Relaxed structures from a DFT study of C on O's site next to Mg on Hf's site in HfO2 (P21/c); at a 3-fold site of O

They can include metastable forms, forms that only their symmetry keeps from distorting, and reference structures, such as a clean host or a free molecule. Many lattices were held, and may come from another functional. Learned potentials proposed many of the starting structures, and made any amorphous part.

A supercell with the defect (1 C, 31 Hf, 1 Mg and 63 O atoms, charge -2), relaxed in r2SCAN:
96
Lattice="1.7293 0 -10.4475 9.3624 0 5.2101 -5.1136 -10.3633 0.0068" pbc="T T T"
Hf 0.394 -2.366 -9.368
Hf -2.589 -10.182 -8.922
O -0.678 -5.827 -8.695
O 4.362 -0.857 -8.683
C -1.542 -8.401 -8.317
O 1.146 -9.065 -7.901
O 1.073 -3.801 -7.925
O 1.515 -6.529 -7.693
O 1.548 -1.314 -7.706
O -1.613 -9.458 -7.133
O 3.374 -4.313 -7.015
Hf 5.121 -5.42 -6.763
Hf 5.192 -0.253 -6.767
Hf -0.032 -5.345 -6.746
Hf 2.225 -7.998 -6.284
Hf 2.205 -2.798 -6.3
Hf 7.333 -2.811 -6.327
O 3.936 -6.917 -6.036
O -1.214 -6.787 -5.967
O 3.909 -1.668 -6.044
O 5.731 -3.883 -5.36
O 0.634 -9.109 -5.328
O 5.858 -9.096 -5.32
O 0.631 -3.914 -5.327
O 1.12 -6.443 -5.092
O 6.221 -6.369 -5.122
O 1.105 -1.244 -5.103
O 6.245 -1.24 -5.126
O -2.122 -8.686 -4.519
O 2.969 -8.647 -4.411
O 2.936 -3.444 -4.412
O 8.015 -3.386 -4.416
Hf 4.759 -7.568 -4.166
Hf -0.468 -7.55 -4.133
Hf -0.459 -2.381 -4.118
Hf 4.664 -2.351 -4.136
Hf -3.346 -10.091 -3.691
Hf 1.768 -10.129 -3.673
Hf 1.757 -4.977 -3.687
Hf 6.861 -4.936 -3.731
O 3.471 -6.066 -3.44
O 3.481 -0.859 -3.431
O 8.593 -0.864 -3.415
O -1.688 -6.124 -3.335
O 5.186 -9.075 -2.702
O 0.176 -9.02 -2.707
O 0.167 -3.867 -2.715
O 5.285 -3.817 -2.735
O 0.65 -6.52 -2.482
O 5.749 -6.436 -2.539
O 0.691 -1.358 -2.512
O 5.789 -1.322 -2.511
O -2.645 -9.504 -1.789
O 2.463 -9.511 -1.771
O 2.485 -4.325 -1.811
O 7.593 -4.285 -1.805
Hf 4.202 -5.406 -1.54
Hf 4.153 -0.183 -1.529
Hf 9.329 -0.192 -1.497
Hf -0.964 -5.51 -1.434
Hf 6.508 -7.92 -1.246
Hf 1.284 -7.981 -1.05
Hf 1.283 -2.837 -1.103
Hf 6.415 -2.791 -1.085
O 3.033 -6.91 -0.821
O 3.038 -1.763 -0.837
O 8.147 -1.73 -0.801
O -2.095 -6.998 -0.642
O -0.287 -9.11 -0.061
O 4.897 -9.077 -0.146
O -0.285 -3.947 -0.098
O 4.855 -3.93 -0.125
O 0.292 -6.428 0.126
O 5.374 -6.429 0.055
O 0.24 -1.291 0.077
O 5.348 -1.258 0.111
O 2.071 -8.644 0.805
O 2.047 -3.472 0.798
O 7.176 -3.479 0.819
Hf 3.82 -7.562 1.066
Hf 3.772 -2.379 1.058
Hf -1.427 -7.569 1.23
Hf 0.92 -10.144 1.519
Hf 0.882 -4.978 1.531
Hf 5.983 -4.998 1.519
O 2.588 -6.064 1.8
O 7.732 -0.883 1.8
O 4.382 -9.075 2.41
O 4.437 -3.842 2.479
O 4.895 -6.504 2.648
O 4.952 -1.355 2.709
O 1.684 -9.5 3.437
O 6.718 -4.365 3.453
Hf 8.547 -0.169 3.678
Mg 5.56 -7.909 3.988
O 7.313 -1.713 4.388

A supercell with the defect (1 C, 31 Hf, 1 Mg and 63 O atoms, charge -2), relaxed in HSE06:
96
Lattice="1.7293 0 -10.4475 9.3624 0 5.2101 -5.1136 -10.3633 0.0068" pbc="T T T"
Hf 0.389 -2.366 -9.369
Hf -2.592 -10.182 -8.918
O -0.687 -5.835 -8.679
O 4.355 -0.872 -8.667
C -1.541 -8.415 -8.311
O 1.152 -9.068 -7.906
O 1.084 -3.804 -7.933
O 1.503 -6.529 -7.684
O 1.538 -1.313 -7.698
O -1.605 -9.45 -7.144
O 3.382 -4.301 -7.031
Hf 5.116 -5.421 -6.764
Hf 5.189 -0.257 -6.766
Hf -0.037 -5.343 -6.745
Hf 2.228 -8 -6.282
Hf 2.209 -2.8 -6.302
Hf 7.338 -2.812 -6.328
O 3.927 -6.905 -6.02
O -1.219 -6.778 -5.958
O 3.903 -1.661 -6.032
O 5.742 -3.879 -5.369
O 0.646 -9.109 -5.334
O 5.866 -9.098 -5.32
O 0.641 -3.912 -5.336
O 1.109 -6.444 -5.081
O 6.202 -6.36 -5.112
O 1.095 -1.245 -5.098
O 6.234 -1.241 -5.12
O -2.114 -8.694 -4.53
O 2.978 -8.663 -4.426
O 2.946 -3.459 -4.429
O 8.025 -3.402 -4.431
Hf 4.756 -7.568 -4.166
Hf -0.473 -7.55 -4.131
Hf -0.463 -2.377 -4.119
Hf 4.661 -2.351 -4.138
Hf -3.339 -10.09 -3.694
Hf 1.773 -10.128 -3.672
Hf 1.763 -4.976 -3.687
Hf 6.862 -4.934 -3.73
O 3.462 -6.08 -3.422
O 3.474 -0.874 -3.421
O 8.584 -0.879 -3.4
O -1.696 -6.137 -3.321
O 5.193 -9.082 -2.706
O 0.185 -9.021 -2.714
O 0.184 -3.863 -2.726
O 5.295 -3.818 -2.744
O 0.638 -6.519 -2.472
O 5.742 -6.438 -2.532
O 0.679 -1.356 -2.504
O 5.78 -1.321 -2.506
O -2.632 -9.497 -1.809
O 2.471 -9.496 -1.786
O 2.496 -4.311 -1.825
O 7.6 -4.271 -1.815
Hf 4.198 -5.408 -1.539
Hf 4.152 -0.185 -1.533
Hf 9.326 -0.19 -1.497
Hf -0.968 -5.514 -1.431
Hf 6.516 -7.92 -1.252
Hf 1.287 -2.836 -1.104
Hf 6.419 -2.791 -1.083
Hf 1.286 -7.981 -1.048
O 3.023 -6.896 -0.803
O 3.029 -1.748 -0.822
O 8.136 -1.714 -0.783
O -2.096 -6.988 -0.627
O 4.907 -9.075 -0.153
O -0.277 -9.113 -0.068
O -0.274 -3.946 -0.107
O 4.865 -3.928 -0.133
O 0.285 -6.429 0.133
O 5.363 -6.428 0.061
O 0.23 -1.292 0.083
O 5.34 -1.261 0.12
O 2.079 -8.659 0.789
O 2.057 -3.488 0.78
O 7.185 -3.491 0.805
Hf 3.818 -7.563 1.065
Hf 3.768 -2.378 1.057
Hf -1.433 -7.564 1.24
Hf 0.923 -10.143 1.519
Hf 0.889 -4.978 1.529
Hf 5.988 -4.998 1.519
O 2.578 -6.08 1.817
O 7.722 -0.897 1.817
O 4.389 -9.081 2.4
O 4.448 -3.844 2.47
O 4.886 -6.5 2.651
O 4.943 -1.354 2.718
O 1.692 -9.484 3.42
O 6.728 -4.353 3.439
Hf 8.543 -0.168 3.676
Mg 5.568 -7.91 3.984
O 7.303 -1.7 4.405

A supercell with the defect (1 C, 31 Hf, 1 Mg and 63 O atoms, charge -2), relaxed in PBEsol:
96
Lattice="1.7293 0 -10.4475 9.3624 0 5.2101 -5.1136 -10.3633 0.0068" pbc="T T T"
Hf 0.396 -2.362 -9.368
Hf -2.597 -10.18 -8.923
O -0.683 -5.829 -8.693
O 4.357 -0.857 -8.676
C -1.533 -8.408 -8.302
O 1.142 -9.065 -7.899
O 1.072 -3.801 -7.924
O 1.515 -6.531 -7.695
O 1.547 -1.315 -7.708
O -1.601 -9.44 -7.146
O 3.375 -4.311 -7.017
Hf 5.12 -5.422 -6.764
Hf 5.197 -0.26 -6.765
Hf -0.031 -5.351 -6.745
Hf 2.223 -8.003 -6.283
Hf 2.203 -2.803 -6.301
Hf 7.332 -2.817 -6.328
O 3.935 -6.917 -6.034
O -1.217 -6.79 -5.968
O 3.905 -1.663 -6.041
O 5.731 -3.883 -5.359
O 0.636 -9.112 -5.325
O 5.855 -9.099 -5.318
O 0.632 -3.916 -5.326
O 1.118 -6.443 -5.095
O 6.221 -6.366 -5.126
O 1.104 -1.244 -5.105
O 6.247 -1.242 -5.125
O -2.12 -8.689 -4.523
O 2.973 -8.647 -4.41
O 2.941 -3.445 -4.415
O 8.018 -3.388 -4.418
Hf 4.766 -7.565 -4.164
Hf -0.466 -7.546 -4.133
Hf -0.458 -2.376 -4.119
Hf 4.668 -2.346 -4.136
Hf -3.347 -10.088 -3.692
Hf 1.768 -10.123 -3.672
Hf 1.758 -4.973 -3.689
Hf 6.858 -4.931 -3.73
O 3.471 -6.067 -3.439
O 3.479 -0.862 -3.431
O 8.593 -0.864 -3.414
O -1.691 -6.125 -3.336
O 5.187 -9.076 -2.698
O 0.177 -9.019 -2.705
O 0.169 -3.867 -2.715
O 5.285 -3.816 -2.733
O 0.65 -6.521 -2.486
O 5.752 -6.436 -2.541
O 0.69 -1.36 -2.514
O 5.788 -1.322 -2.512
O -2.642 -9.506 -1.796
O 2.465 -9.512 -1.771
O 2.488 -4.324 -1.814
O 7.594 -4.287 -1.805
Hf 4.202 -5.411 -1.54
Hf 4.155 -0.189 -1.53
Hf 9.331 -0.197 -1.496
Hf -0.959 -5.514 -1.436
Hf 6.498 -7.922 -1.24
Hf 1.279 -7.986 -1.051
Hf 1.28 -2.842 -1.104
Hf 6.412 -2.796 -1.085
O 3.031 -6.912 -0.821
O 3.034 -1.762 -0.834
O 8.144 -1.731 -0.8
O -2.09 -6.996 -0.641
O -0.286 -9.111 -0.059
O 4.898 -9.076 -0.145
O -0.285 -3.947 -0.098
O 4.855 -3.932 -0.122
O 0.297 -6.425 0.122
O 5.374 -6.43 0.051
O 0.241 -1.29 0.074
O 5.346 -1.257 0.11
O 2.072 -8.643 0.804
O 2.049 -3.473 0.795
O 7.177 -3.478 0.817
Hf 3.819 -7.558 1.065
Hf 3.771 -2.373 1.06
Hf -1.431 -7.567 1.234
Hf 0.916 -10.139 1.517
Hf 0.878 -4.974 1.528
Hf 5.98 -4.993 1.518
O 2.585 -6.064 1.801
O 7.729 -0.883 1.801
O 4.378 -9.076 2.409
O 4.437 -3.839 2.481
O 4.893 -6.501 2.643
O 4.952 -1.356 2.707
O 1.683 -9.502 3.434
O 6.722 -4.365 3.448
Hf 8.547 -0.175 3.676
Mg 5.56 -7.911 3.991
O 7.311 -1.713 4.39

A supercell with the defect (1 C, 31 Hf, 1 Mg and 63 O atoms, charge -2), relaxed in RPBE:
96
Lattice="1.7293 0 -10.4475 9.3624 0 5.2101 -5.1136 -10.3633 0.0068" pbc="T T T"
Hf 0.4 -2.363 -9.367
Hf -2.58 -10.172 -8.932
O -0.657 -5.805 -8.731
O 4.387 -0.812 -8.725
C -1.551 -8.381 -8.311
O 1.136 -9.059 -7.896
O 1.058 -3.791 -7.913
O 1.528 -6.533 -7.703
O 1.569 -1.31 -7.716
O -1.615 -9.452 -7.128
O 3.354 -4.343 -6.981
Hf 5.127 -5.42 -6.764
Hf 5.201 -0.249 -6.772
Hf -0.028 -5.349 -6.748
Hf 2.223 -7.996 -6.282
Hf 2.202 -2.796 -6.298
Hf 7.33 -2.81 -6.325
O 3.959 -6.948 -6.069
O 3.923 -1.684 -6.075
O -1.207 -6.797 -5.975
O 5.714 -3.891 -5.35
O 0.619 -9.112 -5.32
O 5.856 -9.091 -5.32
O 0.617 -3.921 -5.316
O 1.133 -6.441 -5.104
O 6.252 -6.381 -5.136
O 1.12 -1.24 -5.11
O 6.26 -1.236 -5.134
O -2.136 -8.671 -4.499
O 2.952 -8.615 -4.379
O 2.917 -3.412 -4.38
O 7.993 -3.352 -4.383
Hf 4.767 -7.567 -4.166
Hf -0.465 -7.549 -4.132
Hf -0.457 -2.385 -4.119
Hf 4.668 -2.347 -4.135
Hf -3.353 -10.09 -3.683
Hf 1.764 -10.126 -3.671
Hf 1.753 -4.977 -3.687
Hf 6.861 -4.94 -3.734
O 3.489 -6.036 -3.475
O 3.497 -0.83 -3.455
O -1.68 -6.106 -3.351
O 8.614 -0.831 -3.446
O 5.175 -9.067 -2.696
O 0.16 -9.017 -2.695
O 0.142 -3.87 -2.703
O 5.268 -3.814 -2.726
O 0.663 -6.524 -2.493
O 5.756 -6.432 -2.547
O 0.705 -1.364 -2.523
O 5.803 -1.325 -2.521
O -2.671 -9.526 -1.75
O 2.461 -4.357 -1.78
O 7.575 -4.318 -1.783
O 2.443 -9.544 -1.736
Hf 4.201 -5.404 -1.542
Hf 4.149 -0.182 -1.525
Hf 9.332 -0.195 -1.498
Hf -0.966 -5.513 -1.432
Hf 6.496 -7.917 -1.241
Hf 1.275 -2.838 -1.102
Hf 6.411 -2.794 -1.089
Hf 1.279 -7.982 -1.05
O 3.05 -6.942 -0.855
O 3.055 -1.797 -0.869
O 8.17 -1.767 -0.836
O -2.091 -7.024 -0.666
O 4.884 -9.08 -0.137
O -0.301 -3.951 -0.087
O 4.839 -3.934 -0.115
O -0.304 -9.112 -0.05
O 5.386 -6.426 0.047
O 0.302 -6.426 0.117
O 0.253 -1.282 0.066
O 5.361 -1.252 0.099
O 2.05 -8.61 0.838
O 7.157 -3.454 0.846
O 2.022 -3.435 0.833
Hf 3.821 -7.559 1.065
Hf 3.772 -2.377 1.055
Hf -1.438 -7.579 1.221
Hf 0.916 -10.143 1.517
Hf 0.873 -4.978 1.534
Hf 5.976 -4.997 1.521
O 2.609 -6.027 1.766
O 7.753 -0.853 1.765
O 4.37 -9.062 2.425
O 4.419 -3.835 2.489
O 4.908 -6.511 2.645
O 4.965 -1.358 2.697
O 1.661 -9.536 3.471
O 6.694 -4.392 3.484
Hf 8.55 -0.169 3.677
Mg 5.546 -7.912 4.001
O 7.334 -1.746 4.355
